Relaxed structures: amorphous SiO2/HfO2 with an oxide layer of 75% Nd and 25% Ta

Each slab has the added oxide between SiO2 below and HfO2 above. Learned potentials melted, quenched and relaxed it. DFT then relaxed only its middle, for up to 12 steps.

A slab (Hf24Nd6O110Si24Ta2), relaxed in r2SCAN:
166
Lattice="10.5 0 0 0 10.5 0 0 0 29" pbc="T T F"
O 1.109 0.936 5.142
O 3.78 10.468 5.064
O 6.567 9.819 5.322
O 9.047 0.356 5.353
O 8.426 7.992 5.481
Si 2.573 0.771 5.823
Si 8.095 9.594 5.854
Si 10.237 1.318 5.977
O 10.096 2.97 5.987
O 6.473 6.124 5.979
Si 5.128 10.182 5.987
O 3.135 2.263 6.162
O 8.878 5.301 6.226
Si 7.968 6.648 6.336
O 5.051 3.951 6.507
O 5.435 1.147 6.669
Si 9.962 4.317 6.95
O 4.681 8.892 6.873
Si 4.541 2.48 6.958
Si 5.628 5.337 7.13
O 0.673 5.413 7.229
O 2.347 10.496 7.259
O 10.433 0.871 7.532
O 8.275 9.634 7.467
O 2.32 7.533 7.648
O 4.578 6.407 7.737
O 7.896 7.128 7.905
Si 3.906 7.888 7.886
Si 0.96 6.769 8.123
O 10.276 7.886 8.111
O 6.603 4.826 8.328
Si 1.273 0.52 8.363
O 9.624 3.639 8.396
Si 8.754 8.41 8.419
O 4.354 2.448 8.564
O 2.001 1.635 9.292
O 4.135 8.399 9.425
O 0.762 9.908 9.397
O 1.007 6.362 9.716
Si 3.391 2.337 9.84
Si 6.78 4.303 9.826
O 8.427 8.716 9.942
O 6.509 2.71 9.99
Si 9.421 3.401 9.952
O 8.321 4.508 10.367
O 8.987 1.881 10.487
O 3.033 3.667 10.61
O 4.368 1.46 10.845
O 5.854 5.088 10.894
O 0.233 3.339 10.976
Si 3.628 8.515 10.959
Si 1.053 9.828 10.972
Si 5.894 1.854 11.241
Si 1.116 6.967 11.233
O 2.648 9.784 11.155
O 2.76 7.203 11.411
O 0.415 8.43 11.484
Si 10.088 1.921 11.697
O 0.539 0.637 11.756
O 6.698 0.643 11.884
O 4.892 8.924 11.936
Nd 7.486 8.973 11.939
O 0.527 5.937 12.31
Si 5.881 4.579 12.443
O 6.06 2.932 12.527
Nd 1.99 4.166 12.483
O 4.348 4.757 12.985
O 9.762 2.435 13.175
O 6.995 5.271 13.298
Si 4.652 9.722 13.433
O 8.756 10.304 13.373
O 4.151 0.8 13.54
O 8.562 7.831 13.667
O 3.401 8.885 13.999
Nd 9.004 5.621 14.225
O 6.071 9.5 14.165
Nd 7.253 1.372 14.28
O 1.938 2.468 14.27
O 2.514 5.565 14.411
O 0.936 9.599 14.504
Si 4.094 5.246 14.551
Ta 9.55 9.171 14.713
O 4.971 6.49 14.862
Ta 3.607 1.858 15.145
Hf 10.47 2.455 15.146
Si 2.367 9.247 15.197
O 8.561 3.136 15.373
O 0.269 4.484 15.409
O 4.249 3.851 15.451
O 10.328 7.409 15.482
O 9.509 0.647 15.651
O 5.316 1.301 15.779
O 2.949 0.11 15.944
Hf 1.42 6.227 15.961
Nd 6.321 7.618 16.1
O 2.375 8.005 16.194
O 8.39 8.983 16.246
O 8.246 6.146 16.419
O 3.044 2.289 17.065
O 0.291 2.245 17.317
O 2.582 5.431 17.372
Nd 9.148 4.16 17.48
O 5.38 5.634 17.5
O 5.422 9.435 17.505
O 0.245 9.297 17.595
O 0.153 6.059 17.709
Hf 9.349 7.685 17.651
Hf 9.468 0.481 17.762
Hf 4.371 0.659 17.761
Hf 4.078 4.09 17.76
O 5.371 2.464 17.898
O 8.159 1.957 18.159
O 7.474 7.426 18.482
O 8.297 9.759 18.776
O 2.661 0.39 18.913
Hf 1.388 2.307 19.077
O 7.669 4.377 19.181
Hf 1.515 5.741 19.197
Hf 6.317 5.899 19.205
Hf 1.428 9.167 19.237
Hf 6.47 9.193 19.222
Hf 6.697 2.597 19.303
O 2.649 3.889 19.279
O 2.436 7.515 19.255
O 5.511 0.574 19.593
O 0.085 0.681 19.578
O 0.12 3.976 19.56
O 10.345 7.674 19.646
O 5.175 4.169 19.696
O 5.298 7.597 19.774
O 1.182 2.336 21.317
O 6.435 2.336 21.323
O 1.185 5.832 21.315
O 6.434 5.838 21.323
O 1.184 9.333 21.317
O 6.437 9.333 21.321
O 3.909 2.339 21.519
O 9.155 2.337 21.511
O 3.907 5.84 21.517
O 9.157 5.84 21.51
O 3.907 9.341 21.519
O 9.159 9.337 21.511
Hf 5.023 0.589 21.81
Hf 10.272 0.589 21.799
Hf 5.023 4.09 21.808
Hf 10.271 4.088 21.797
Hf 5.021 7.591 21.809
Hf 10.273 7.588 21.798
Hf 2.436 2.337 22.903
Hf 7.689 2.336 22.905
Hf 2.435 5.836 22.903
Hf 7.69 5.838 22.904
Hf 2.434 9.337 22.905
Hf 7.691 9.335 22.905
O 1.143 0.587 23.272
O 3.583 0.589 23.334
O 6.397 0.587 23.28
O 8.838 0.587 23.326
O 1.142 4.088 23.271
O 3.583 4.088 23.331
O 6.396 4.09 23.28
O 8.836 4.088 23.323
O 1.141 7.588 23.272
O 3.581 7.588 23.332
O 6.395 7.593 23.279
O 8.838 7.586 23.328

A slab (Hf24Nd6O110Si24Ta2), relaxed in r2SCAN:
166
Lattice="10.5 0 0 0 10.5 0 0 0 30" pbc="T T F"
O 2.121 7.28 5.444
O 0.8 4.905 5.46
O 3.674 9.359 5.749
O 0.813 2.128 5.805
O 10.127 7.461 5.815
O 4.831 1.484 5.854
O 3.021 3.514 5.921
Si 0.868 6.426 6.028
O 6.137 9.443 6.084
Si 1.425 3.586 6.208
O 0.05 10.174 6.218
Si 4.831 10.38 6.328
Si 3.241 7.932 6.416
Si 4.372 2.923 6.609
O 5.405 4.219 6.594
O 4.287 6.705 6.6
O 6.742 6.724 6.837
Si 9.913 8.779 6.769
Si 0.687 0.964 6.955
O 8.355 8.876 6.998
Si 6.857 8.357 7.08
Si 5.452 5.758 7.207
O 1.055 6.288 7.646
O 2.126 0.716 7.698
O 1.073 3.748 7.784
O 2.691 8.242 7.933
O 4.603 10.493 7.92
O 10.264 1.556 8.179
O 4.023 2.496 8.152
O 0.096 8.623 8.231
Si 1.317 7.613 8.536
Si 3.498 0.993 8.55
O 6.269 8.581 8.566
O 5.309 5.519 8.814
Si 0.381 2.865 8.938
O 9.753 3.838 9.551
Si 5.738 9.086 10.018
O 6.088 0.213 10.066
O 3.198 0.871 10.147
O 1.461 2.72 10.109
Si 5.841 4.521 10.053
O 1.687 7.485 10.089
O 5.678 2.866 10.189
O 7.441 4.745 10.275
O 4.124 8.805 10.295
O 8.087 2.128 10.458
Si 8.605 3.663 10.639
Si 6.577 1.583 10.732
Si 1.979 1.515 11.01
Si 2.859 8.118 11.053
O 6.544 8.303 11.133
O 0.708 0.563 11.241
O 5.041 5.031 11.328
O 9.81 8.769 11.923
O 3.351 6.894 11.96
O 2.054 9.109 12.067
O 9.176 3.939 12.157
Si 0.536 9.733 12.181
O 6.658 1.234 12.335
O 2.379 2.123 12.475
Si 4.205 5.678 12.509
Nd 7.878 7.984 12.796
O 3.174 4.58 13.125
O 4.815 2.544 13.367
Si 3.334 3.014 13.474
Si 6.32 2.114 13.642
O 7.061 3.559 13.583
Si 8.496 4.314 13.615
O 5.282 6.224 13.615
O 0.322 10.385 13.694
O 8.453 5.925 13.828
O 5.791 8.761 14.132
Nd 0.576 2.11 14.644
Si 4.898 7.501 14.578
O 3.315 7.45 14.773
O 2.804 2.685 14.94
O 9.287 3.621 14.859
O 8.614 8.875 14.958
O 6.563 1.397 15.072
O 0.606 7.806 15.473
Ta 10.392 9.537 15.469
O 9.468 1.039 15.991
O 1.345 0.222 16.057
Nd 9.046 6.472 16.12
O 5.532 7.241 16.117
O 7.168 4.972 16.229
O 0.648 5.316 16.24
Nd 6.646 9.584 16.215
Hf 2.217 6.744 16.293
O 3.805 5.116 16.47
Nd 7.873 2.642 16.637
O 1.099 2.672 16.913
Ta 5.561 5.503 17.013
Nd 3.479 2.457 17.196
O 2.761 8.313 17.394
O 9.99 9.462 17.358
O 7.827 8.037 17.49
O 4.595 0.398 17.744
Hf 0.242 0.879 17.733
O 5.65 3.579 17.786
O 7.311 0.531 17.966
Hf 0.582 4.292 17.988
O 1.881 5.963 18.245
O 9.278 5.27 18.254
O 9.613 2.567 18.494
O 2.102 0.704 18.748
Hf 3.452 9.5 18.75
O 5.687 5.997 18.838
Hf 8.613 9.054 19.035
O 2.218 3.535 19.136
O 5.525 9.057 19.165
O 9.894 0.13 19.512
Hf 5.922 0.715 19.46
O 10.046 7.772 19.5
O 4.508 2.338 19.797
O 7.139 2.41 19.923
Hf 5.799 3.928 19.859
Hf 9.127 6.15 20.038
O 3.504 7.641 20.02
Hf 2.415 5.954 20.07
O 7.593 7.594 20.237
Hf 9.097 1.732 20.32
Hf 5.624 7.479 20.309
Hf 2.454 1.899 20.386
O 0.477 5.283 20.547
O 3.853 0.054 20.585
O 4.103 5.014 20.612
O 7.434 4.979 20.613
O 7.548 10.415 20.563
O 0.533 1.959 20.837
O 2.227 3.522 22.183
O 5.725 3.524 22.185
O 9.226 3.519 22.188
O 2.227 8.771 22.199
O 5.725 8.772 22.2
O 9.226 8.768 22.198
O 2.227 0.797 22.387
O 5.73 0.797 22.389
O 9.227 0.791 22.392
O 2.226 6.049 22.384
O 5.732 6.049 22.389
O 9.229 6.047 22.385
Hf 0.477 4.934 22.669
Hf 3.978 4.937 22.669
Hf 7.479 4.934 22.673
Hf 0.478 10.182 22.683
Hf 3.977 10.184 22.683
Hf 7.476 10.182 22.685
Hf 2.228 2.273 23.769
Hf 5.728 2.272 23.77
Hf 9.228 2.268 23.771
Hf 2.228 7.515 23.779
Hf 5.729 7.518 23.78
Hf 9.229 7.515 23.779
O 0.48 3.563 24.14
O 3.974 3.565 24.14
O 7.473 3.561 24.142
O 0.478 1.124 24.201
O 3.978 1.126 24.2
O 7.478 1.123 24.205
O 0.477 6.369 24.2
O 3.978 6.37 24.199
O 7.483 6.368 24.203
O 0.478 8.81 24.155
O 3.976 8.81 24.155
O 7.473 8.809 24.156

A slab (Hf24Nd6O110Si24Ta2), relaxed in r2SCAN:
166
Lattice="10.5 0 0 0 10.5 0 0 0 30" pbc="T T F"
O 8.537 1.519 5.451
O 7.627 9.33 5.487
O 7.318 6.586 5.553
O 8.149 4.062 5.726
O 9.685 7.836 5.683
O 0.241 3.421 5.794
O 1.026 5.926 5.957
Si 9.214 2.897 6.11
O 5.529 4.662 6.098
Si 8.112 7.9 6.117
Si 7.677 0.293 6.182
O 2.837 4.144 6.345
Si 7.079 5.138 6.287
Si 0.442 7.311 6.536
O 6.146 0.677 6.615
Si 1.261 4.443 6.595
O 1.574 8.473 6.802
Si 4.309 4.074 7.023
O 4.557 2.524 7.336
O 8.451 0.153 7.599
O 9.367 2.627 7.708
O 7.882 7.853 7.738
Si 5.653 1.527 7.934
O 7.405 5.312 7.879
O 10.353 6.924 7.986
O 3.285 7.091 8.099
O 0.984 4.418 8.214
Si 2.449 8.462 8.185
Si 8.473 1.536 8.468
O 7.002 2.208 8.538
O 4.376 4.827 8.458
O 3.362 9.729 8.533
Si 7.291 6.694 8.727
O 5.745 7.101 8.876
Si 0.084 5.536 8.975
Si 4.351 6.326 9.034
O 5.295 0.611 9.182
O 9.27 4.754 9.574
O 1.569 8.489 9.596
Si 3.941 0.061 9.774
O 8.858 1.379 10.008
O 2.915 1.238 10.194
O 7.944 6.781 10.183
O 0.871 5.911 10.347
O 4.389 5.879 10.633
Si 8.264 5.287 10.748
O 4.559 3.116 10.83
O 0.231 10.466 10.777
O 6.835 4.557 10.922
Si 0.993 9.105 10.972
O 4.312 9.691 11.116
Si 5.197 4.549 11.225
Si 9.558 0.94 11.398
Si 3.221 2.33 11.406
O 0.142 7.935 11.72
Si 0.222 6.309 11.767
O 2.096 3.295 11.891
O 9.243 5.585 12.034
O 2.065 9.43 12.223
O 10.012 2.136 12.323
O 8.611 10.424 12.256
Si 3.562 10.123 12.506
O 3.593 1.234 12.646
O 5.078 4.606 12.818
O 0.986 5.942 13.123
O 6.646 9.272 13.448
O 3.863 6.767 13.644
Si 8.244 9.697 13.639
Nd 0.675 3.465 13.717
O 7.025 6.716 13.857
O 3.967 9.38 13.895
Si 4.155 5.168 14.013
O 9.235 8.459 14.005
Ta 5.601 7.829 14.053
Nd 1.66 7.913 14.158
O 3.076 4.124 14.54
Hf 8.96 6.485 14.776
O 8.243 0.213 14.909
O 9.297 4.607 14.979
O 5.253 5.332 15.209
O 0.887 1.8 15.457
O 0.272 6.926 15.738
O 5.574 8.053 15.893
O 5.93 0.898 16.062
Nd 4.987 3.07 16.216
O 2.682 7.851 16.238
Si 7.524 0.644 16.299
O 7.99 6.703 16.522
O 1.127 4.309 16.562
Nd 4.004 9.763 16.647
O 3.235 1.581 16.936
O 8.288 1.956 16.94
Hf 6.014 6.13 16.893
Ta 1.473 2.548 16.991
O 6.66 4.327 17.111
Hf 1.827 6.228 17.096
O 3.657 5.012 17.227
Nd 8.917 4.397 17.547
O 7.862 10.104 17.534
Nd 9.034 8.029 18.3
O 0.091 2.446 18.356
O 0.153 6.218 18.382
O 5.014 10.261 18.613
O 5.252 6.427 18.718
O 2.408 10.147 18.717
Hf 8.884 1.151 18.784
O 5.032 2.9 18.774
O 2.489 3.069 18.816
O 10.156 10.058 18.757
O 2.571 6.524 19.005
O 7.938 6.016 19.118
Hf 3.638 1.261 19.186
Hf 3.844 4.816 19.227
O 8.133 3.117 19.372
O 7.486 8.436 19.937
O 7.419 0.882 20.125
Hf 6.438 2.777 20.249
Hf 6.09 9.833 20.235
Hf 1.024 10.1 20.187
Hf 1.077 2.966 20.347
Hf 1.029 6.234 20.282
Hf 6.494 6.635 20.278
O 0.274 8.147 20.617
O 2.277 1.281 20.659
O 10.249 1.257 20.703
O 10.35 4.615 20.74
O 2.408 4.654 20.68
O 5.415 4.691 20.689
O 5 1.198 20.779
O 5.078 8.162 20.825
O 1.047 2.921 22.422
O 6.295 2.926 22.401
O 1.046 6.426 22.424
O 6.293 6.43 22.404
O 1.047 9.928 22.423
O 6.292 9.937 22.399
O 3.765 2.928 22.605
O 9.02 2.923 22.609
O 3.763 6.43 22.601
O 9.02 6.426 22.612
O 3.763 9.929 22.603
O 9.019 9.925 22.607
Hf 4.883 1.179 22.884
Hf 10.137 1.175 22.904
Hf 4.881 4.679 22.885
Hf 10.135 4.674 22.906
Hf 4.88 8.181 22.882
Hf 10.136 8.177 22.906
Hf 2.302 2.925 24.004
Hf 7.543 2.924 23.99
Hf 2.302 6.427 24.004
Hf 7.543 6.427 23.991
Hf 2.302 9.927 24.005
Hf 7.543 9.928 23.988
O 1.006 1.179 24.381
O 3.451 1.176 24.421
O 6.25 1.183 24.36
O 8.692 1.173 24.423
O 1.005 4.676 24.381
O 3.449 4.678 24.419
O 6.249 4.681 24.358
O 8.689 4.674 24.422
O 1.006 8.178 24.381
O 3.45 8.177 24.42
O 6.25 8.186 24.354
O 8.69 8.178 24.424

A slab (Hf24Nd6O110Si24Ta2), relaxed in r2SCAN:
166
Lattice="10.5 0 0 0 10.5 0 0 0 29" pbc="T T F"
O 0.289 7.352 5.069
O 8.168 8.371 5.067
O 7.539 0.433 5.227
O 5.524 9.154 5.199
O 8.546 5.795 5.276
O 2.95 8.216 5.274
O 7.878 3.098 5.603
Si 9.219 7.242 5.601
Si 7.068 9.426 5.669
O 3.415 0.221 5.929
Si 4.06 9.236 5.928
O 9.895 1.526 5.996
O 10.325 4.081 5.974
Si 1.636 7.568 5.995
Si 8.265 1.59 6.104
O 1.94 2.366 6.122
Si 8.732 4.411 6.095
Si 0.412 2.685 6.538
O 2.099 6.208 6.768
Si 2.875 1.327 6.973
O 9.375 7.399 7.219
O 1.203 8.597 7.185
O 7.112 9.356 7.301
O 4.313 8.902 7.479
O 4.19 2.051 7.619
O 8.316 4.594 7.639
O 7.849 1.303 7.683
O 9.588 9.929 7.933
Si 10.303 8.498 7.982
O 1.874 0.763 8.163
O 0.317 2.795 8.167
O 5.764 4.244 8.168
O 3.12 4.274 8.193
Si 2.657 5.803 8.242
Si 8.041 10.284 8.268
Si 4.426 3.384 8.521
O 3.954 6.67 8.698
Si 7.245 4.505 8.824
Si 4.157 8.225 8.917
Si 0.958 1.738 9.229
O 1.577 6.163 9.376
O 0.103 8.245 9.544
O 7.147 5.933 9.604
O 5.542 8.256 9.729
O 7.81 3.316 9.753
O 2.796 8.62 9.753
O 7.811 9.973 9.837
O 10.06 1.504 10.079
O 4.456 3.111 10.123
Si 1.504 7.64 10.062
O 2.066 2.104 10.364
Si 6.274 6.99 10.5
Si 8.927 2.554 10.716
Si 3.294 2.733 11.235
O 7.426 7.805 11.342
O 5.242 6.189 11.399
Si 7.526 9.456 11.386
O 7.88 1.582 11.522
O 9.583 3.692 11.613
O 1.411 7.38 11.616
O 6.085 10.156 11.801
O 4.204 1.649 12.137
O 2.779 3.857 12.246
Ta 6.189 1.6 12.367
O 8.572 9.692 12.588
Nd 8.752 5.334 12.827
O 6.653 3.458 12.898
Nd 3.758 5.942 13
Si 1.075 7.981 13.113
O 0.53 9.491 13.232
O 10.489 6.891 13.606
O 2.615 7.997 13.639
Nd 4.346 9.604 13.77
Si 9.591 10.057 13.846
O 5.516 7.723 13.854
O 6.214 0.937 14.046
O 9.718 1.107 14.171
O 4.523 4.097 14.251
Si 6.124 4.068 14.35
O 6.642 5.585 14.478
Nd 2.709 2.75 14.841
O 9.24 4.615 14.788
O 3.891 0.843 15.128
O 9.239 9.197 15.208
O 3.815 6.505 15.446
O 6.719 3.131 15.509
Ta 5.8 7.105 15.628
Nd 9.103 2.501 15.859
Nd 9.828 6.65 15.856
Hf 5.619 1.474 16.077
O 7.542 7.607 16.122
O 0.984 2.902 16.242
O 1.522 5.596 16.188
O 1.351 8.137 16.213
O 5.059 8.825 16.166
Si 2.475 6.893 16.299
O 7.543 0.652 16.453
O 4.221 2.915 16.644
Hf 8.219 9.396 17.035
O 5.728 5.939 17.505
O 9.988 0.03 17.723
O 3.154 7.464 17.698
O 5.395 0.501 17.799
O 9.964 5.398 17.819
Hf 0.938 4.012 17.879
O 9.577 8.051 18.01
Hf 0.997 9.161 18.036
O 2.759 10.229 18.003
O 9.58 2.826 18.177
Hf 4.837 4.054 18.168
Hf 4.565 9.16 18.197
O 6.544 2.96 18.318
O 2.868 4.771 18.255
O 6.661 8.576 18.445
O 1.349 2.459 19.185
Hf 9.92 1.315 19.328
Hf 6.166 1.407 19.436
Hf 9.918 6.55 19.405
Hf 6.251 6.78 19.376
O 1.204 7.753 19.424
Hf 2.833 1.196 19.49
O 4.325 2.551 19.515
Hf 2.862 6.417 19.471
O 4.483 7.815 19.716
O 8.039 0.545 19.789
O 1.02 0 19.906
O 1.008 5.293 19.936
O 4.737 5.322 19.913
O 8.026 5.903 19.862
O 4.567 10.486 19.986
O 2.81 1.309 21.577
O 6.306 1.306 21.575
O 9.809 1.304 21.575
O 2.802 6.557 21.571
O 6.309 6.555 21.573
O 9.811 6.554 21.573
O 2.807 4.031 21.766
O 6.309 4.029 21.767
O 9.809 4.026 21.762
O 2.809 9.283 21.767
O 6.308 9.279 21.765
O 9.809 9.278 21.764
Hf 1.057 5.149 22.055
Hf 4.558 5.147 22.054
Hf 8.06 5.146 22.055
Hf 1.059 10.399 22.058
Hf 4.559 10.4 22.059
Hf 8.059 10.397 22.057
Hf 2.808 2.563 23.159
Hf 6.308 2.561 23.158
Hf 9.809 2.562 23.157
Hf 2.807 7.811 23.155
Hf 6.308 7.812 23.155
Hf 9.809 7.811 23.156
O 1.059 1.271 23.53
O 4.559 1.272 23.532
O 8.058 1.27 23.527
O 1.058 6.52 23.529
O 4.554 6.521 23.522
O 8.06 6.52 23.525
O 1.056 3.713 23.584
O 4.558 3.713 23.584
O 8.06 3.712 23.585
O 1.057 8.962 23.585
O 4.559 8.962 23.584
O 8.057 8.961 23.584

A slab (Hf24Nd6O110Si24Ta2), relaxed in r2SCAN:
166
Lattice="10.5 0 0 0 10.5 0 0 0 30" pbc="T T F"
O 8.62 4.161 5.462
O 0.747 5.16 5.619
O 5.714 4.137 5.654
O 2.702 7.331 5.747
O 5.277 7.773 5.933
O 3.892 2.138 6.081
Si 7.195 4.681 6.132
O 7.341 6.293 6.071
Si 10.064 4.243 6.281
Si 2.022 5.938 6.336
O 3.81 9.864 6.259
O 3.202 4.806 6.37
Si 4.367 3.67 6.504
Si 3.845 8.242 6.501
O 0.061 2.708 6.63
O 7.486 8.92 6.719
Si 6.628 7.547 6.787
O 9.301 0.423 6.9
Si 3.911 0.792 7.039
O 9.757 8.275 7.633
Si 8.727 9.537 7.551
O 7.202 4.192 7.67
O 9.688 4.899 7.732
O 1.394 6.51 7.719
Si 9.943 1.676 7.754
O 2.667 0.768 8.05
O 5.21 1.019 8.035
O 4.679 3.568 8.094
O 3.847 7.892 8.105
O 6.277 7.185 8.354
Si 0.535 7.675 8.439
Si 8.517 4.153 8.589
O 8.979 2.593 8.706
O 1.433 8.998 8.683
O 0.371 0.977 8.886
Si 5.148 2.332 9.022
O 8.257 10.079 9.001
Si 1.675 0.043 9.087
Si 4.896 7.31 9.212
O 6.676 2.314 9.61
O 4.452 5.778 9.6
O 0.038 7.059 9.845
O 8.141 5.025 9.864
O 4.397 2.988 10.353
O 2.293 4.437 10.353
Si 3.905 4.576 10.538
O 4.758 8.197 10.535
O 2.211 0.163 10.625
Si 8.223 9.818 10.616
O 10.35 4.294 10.971
O 8.477 0.895 11.098
Si 7.313 2.1 11.075
O 9.418 8.914 11.236
Si 8.889 4.802 11.264
O 6.863 9.342 11.331
Si 10.174 7.431 11.39
Si 1.292 3.882 11.486
O 1.101 2.273 11.614
O 8.092 3.415 11.757
O 9.089 6.263 11.929
Si 5.638 8.415 11.905
Si 2.127 1.018 12.048
O 6.204 1.6 12.06
O 4.245 4.931 12.075
O 6.187 6.914 12.315
O 0.969 7.474 12.309
O 3.42 1.667 12.67
O 1.737 4.507 12.915
Nd 3.029 6.783 13.133
O 4.671 8.87 13.117
O 1.212 0.298 13.191
Nd 9.567 1.378 13.155
Nd 5.075 3.062 13.194
Si 6.436 6.431 13.88
O 10.039 3.349 14.11
O 6.831 4.865 14.066
O 7.589 2.103 14.335
O 7.679 7.425 14.295
O 9.412 10.2 14.655
Hf 1.247 4.006 14.822
O 5.081 6.73 14.755
O 2.276 8.056 15.112
O 2.397 5.64 15.224
O 5.13 1.818 15.361
Nd 1.111 10.053 15.438
Si 6.718 1.359 15.455
Hf 8.397 8.735 15.498
O 6.81 10.245 15.478
Nd 4.812 8.92 15.626
Nd 8.439 3.98 15.667
O 2.393 2.707 15.774
O 0.006 5.259 15.937
O 10.229 7.985 16.02
Ta 1.23 6.801 16.276
O 3.207 10.446 16.291
O 10.173 1.951 16.535
Hf 3.734 1.727 16.826
O 7.184 2.204 16.8
O 7.213 7.95 16.914
O 1.931 8.002 17.735
O 7.894 5.188 17.85
O 0.947 10.401 17.89
O 1.647 5.617 18.036
O 4.77 8.114 18.014
O 5.25 0.416 18.052
O 8.572 0.018 18.171
O 4.892 5.528 18.166
Ta 10.268 1.369 18.261
Hf 6.56 6.741 18.283
O 3.864 2.903 18.525
Hf 6.99 1.314 18.614
Hf 3.288 6.774 18.633
O 8.856 2.517 18.97
O 1.075 2.557 18.991
Hf 4.897 4.114 19.629
Hf 8.248 4.279 19.624
Hf 1.341 4.352 19.579
O 10.23 8.133 19.593
Hf 1.393 9.284 19.583
Hf 4.817 9.557 19.592
O 6.526 2.959 19.669
O 6.917 8.104 19.668
Hf 8.617 9.191 19.748
O 3.148 0.078 20.066
O 10.088 5.099 20.067
O 3.142 5.255 20.143
O 6.614 5.472 20.134
O 3.126 8.075 20.061
O 6.647 0.087 20.199
O 10.233 0.175 20.172
O 1.39 4.191 21.784
O 4.889 4.196 21.781
O 8.397 4.191 21.784
O 1.394 9.44 21.791
O 4.893 9.444 21.789
O 8.402 9.439 21.792
O 1.389 1.468 21.987
O 4.891 1.47 21.981
O 8.394 1.466 21.985
O 1.392 6.718 21.985
O 4.893 6.722 21.977
O 8.394 6.719 21.981
Hf 3.14 0.356 22.274
Hf 6.641 0.357 22.273
Hf 10.143 0.354 22.278
Hf 3.143 5.608 22.265
Hf 6.642 5.609 22.264
Hf 10.143 5.606 22.269
Hf 1.39 2.945 23.372
Hf 4.89 2.946 23.366
Hf 8.391 2.943 23.37
Hf 1.393 8.191 23.376
Hf 4.894 8.192 23.371
Hf 8.396 8.19 23.375
O 3.14 4.241 23.74
O 6.639 4.239 23.736
O 10.141 4.239 23.745
O 3.141 9.488 23.748
O 6.644 9.488 23.745
O 3.141 1.8 23.796
O 6.639 1.799 23.794
O 10.139 1.798 23.8
O 3.146 7.045 23.793
O 6.643 7.046 23.792
O 10.142 7.044 23.797
O 10.146 9.486 23.754
